Relaxed crystal structures

Y2Co (I4/mcm), relaxed in r2SCAN:
{"group": "I4/mcm", "cell": {"a": 6.746, "c": 6.401}, "sites": [["Co", "4a", 0, 0, 0.25], ["Y", "8h", 0.1868, 0.6868, 0]]}

Lu2Co (I4/mcm), relaxed in r2SCAN:
{"group": "I4/mcm", "cell": {"a": 6.606, "c": 5.92}, "sites": [["Co", "4a", 0, 0, 0.25], ["Lu", "8h", 0.1797, 0.6797, 0]]}
